Relaxed crystal structures

K2BaCr2O8 (R-3m), relaxed in r2SCAN:
{"group": "R-3m", "cell": {"a": 5.699, "c": 21.526}, "sites": [["K", "6c", 0, 0, 0.2011], ["Ba", "3a", 0, 0, 0], ["Cr", "6c", 0, 0, 0.4062], ["O", "6c", 0, 0, 0.33], ["O", "18h", 0.157, 0.843, 0.5687]]}

BaCrO3 (P63/mmc), relaxed in r2SCAN:
{"group": "P6_3/mmc", "cell": {"a": 5.652, "c": 9.242}, "sites": [["Ba", "2a", 0, 0, 0], ["Ba", "2c", "1/3", "2/3", 0.25], ["Cr", "4f", "1/3", "2/3", 0.6109], ["O", "6g", 0.5, 0, 0], ["O", "6h", 0.8127, 0.6254, 0.25]]}

Ba2CrTaO6 (Fm-3m), relaxed in r2SCAN:
{"group": "Fm-3m", "cell": {"a": 8.055}, "sites": [["Ba", "8c", 0.25, 0.25, 0.25], ["Cr", "4a", 0, 0, 0], ["Ta", "4b", 0.5, 0.5, 0.5], ["O", "24e", 0.2517, 0, 0]]}

Ba2CrWO6 (I4/mmm), relaxed in r2SCAN:
{"group": "I4/mmm", "cell": {"a": 5.586, "c": 8.786}, "sites": [["Ba", "4d", 0, 0.5, 0.25], ["Cr", "2a", 0, 0, 0], ["W", "2b", 0, 0, 0.5], ["O", "4e", 0, 0, 0.281], ["O", "8h", 0.2551, 0.2551, 0]]}

Ba2Cr(BO3)2 (C2/m), relaxed in r2SCAN:
{"group": "C2/m", "cell": {"a": 10.617, "b": 5.117, "c": 6.257, "beta": 116.34}, "sites": [["Cr", "2a", 0, 0, 0], ["Ba", "4i", 0.8028, 0, 0.305], ["B", "4i", 0.4776, 0, 0.2303], ["O", "4i", 0.3385, 0, 0.1748], ["O", "8j", 0.5517, 0.2331, 0.2601]]}

BaCrO2 (P4/mmm), relaxed in r2SCAN:
{"group": "P4/mmm", "cell": {"a": 4.03, "c": 3.807}, "sites": [["Cr", "1a", 0, 0, 0], ["Ba", "1d", 0.5, 0.5, 0.5], ["O", "2f", 0, 0.5, 0]]}

Ba2CrWO6 (Fm-3m), relaxed in r2SCAN:
{"group": "Fm-3m", "cell": {"a": 8}, "sites": [["Ba", "8c", 0.25, 0.25, 0.25], ["Cr", "4a", 0, 0, 0], ["W", "4b", 0.5, 0.5, 0.5], ["O", "24e", 0.2534, 0, 0]]}

Ba2CrNpO6 (P4/mmm), relaxed in r2SCAN:
{"group": "P4/mmm", "cell": {"a": 4.211, "c": 8.214}, "sites": [["Cr", "1a", 0, 0, 0], ["Np", "1b", 0, 0, 0.5], ["Ba", "2h", 0.5, 0.5, 0.2168], ["O", "2f", 0, 0.5, 0], ["O", "2e", 0, 0.5, 0.5], ["O", "2g", 0, 0, 0.2454]]}

Ba2CrNpO6 (P4/mbm), relaxed in r2SCAN:
{"group": "P4/mbm", "cell": {"a": 5.882, "c": 8.288}, "sites": [["Cr", "2a", 0, 0, 0], ["Np", "2b", 0, 0, 0.5], ["Ba", "4f", 0, 0.5, 0.2147], ["O", "4e", 0, 0, 0.2473], ["O", "4g", 0.2528, 0.7528, 0], ["O", "4h", 0.1901, 0.6901, 0.5]]}

Ba2CrPaO6 (P4/mbm), relaxed in r2SCAN:
{"group": "P4/mbm", "cell": {"a": 5.915, "c": 8.41}, "sites": [["Cr", "2a", 0, 0, 0], ["Pa", "2b", 0, 0, 0.5], ["Ba", "4f", 0, 0.5, 0.2089], ["O", "4e", 0, 0, 0.2433], ["O", "4g", 0.2533, 0.7533, 0], ["O", "4h", 0.1818, 0.6818, 0.5]]}

Ba2CrPaO6 (Fm-3m), relaxed in r2SCAN:
{"group": "Fm-3m", "cell": {"a": 8.36}, "sites": [["Ba", "8c", 0.25, 0.25, 0.25], ["Cr", "4a", 0, 0, 0], ["Pa", "4b", 0.5, 0.5, 0.5], ["O", "24e", 0.2405, 0, 0]]}
